Relaxed structures from a DFT study of gaseous SnH(NMe2)2; name: bis(dimethylamido)hydridotin

They can include metastable forms and fragments. An ion may have rearranged or come apart. Learned potentials proposed many of the starting structures.

The neutral form of SnH(NMe2)2 (4 C, 13 H, 2 N and 1 Sn atoms, doublet), relaxed in ωB97X-D3(BJ):
20
pbc="F F F"
Sn -0.883 -0.837 0.671
H -2.578 -0.794 0.279
C 1.465 -1.334 -1.182
N 0.043 -1.055 -1.127
C -0.675 -1.625 -2.251
H 1.691 -2.42 -1.222
H 1.982 -0.92 -0.302
H 1.918 -0.872 -2.081
H -0.332 -1.168 -3.2
H -0.533 -2.721 -2.346
H -1.755 -1.427 -2.164
C 0.8 1.699 0.783
N -0.452 1.096 1.194
C -0.92 1.579 2.478
H 0.69 2.799 0.744
H 1.643 1.48 1.471
H 1.072 1.355 -0.226
H -1.875 1.099 2.747
H -1.098 2.67 2.431
H -0.203 1.397 3.304

The cation of SnH(NMe2)2 (4 C, 13 H, 2 N and 1 Sn atoms, charge +1, singlet), relaxed in ωB97X-D3(BJ):
20
pbc="F F F"
Sn -1.056 -0.02 0.211
H -2.699 -0.05 0.538
C 0.997 -1.177 -1.686
N -0.408 -0.97 -1.339
C -1.357 -1.507 -2.317
H 1.169 -2.244 -1.903
H 1.658 -0.896 -0.855
H 1.275 -0.59 -2.577
H -1.223 -1.016 -3.296
H -1.201 -2.591 -2.442
H -2.397 -1.345 -1.993
C 1.523 1.228 1.18
N 0.102 0.964 1.4
C -0.417 1.469 2.674
H 1.723 2.302 1.324
H 2.146 0.659 1.891
H 1.823 0.967 0.157
H -1.494 1.266 2.774
H -0.267 2.56 2.739
H 0.103 0.991 3.521

The anion of SnH(NMe2)2 (4 C, 13 H, 2 N and 1 Sn atoms, charge -1, singlet), relaxed in ωB97X-D3(BJ):
20
pbc="F F F"
Sn 0.055 -1.242 0.93
H -1.759 -1.423 0.897
C 0.748 -2.141 -1.914
N 0.327 -0.993 -1.16
C -0.654 -0.217 -1.875
H -0.089 -2.83 -2.197
H 1.476 -2.738 -1.336
H 1.242 -1.852 -2.871
H -0.246 0.176 -2.836
H -1.573 -0.8 -2.134
H -0.966 0.641 -1.26
C 1.101 1.601 1.03
N -0.132 0.876 1.198
C -0.817 1.285 2.395
H 0.921 2.697 0.936
H 1.823 1.474 1.877
H 1.61 1.268 0.109
H -1.761 0.722 2.504
H -1.077 2.368 2.371
H -0.229 1.131 3.337
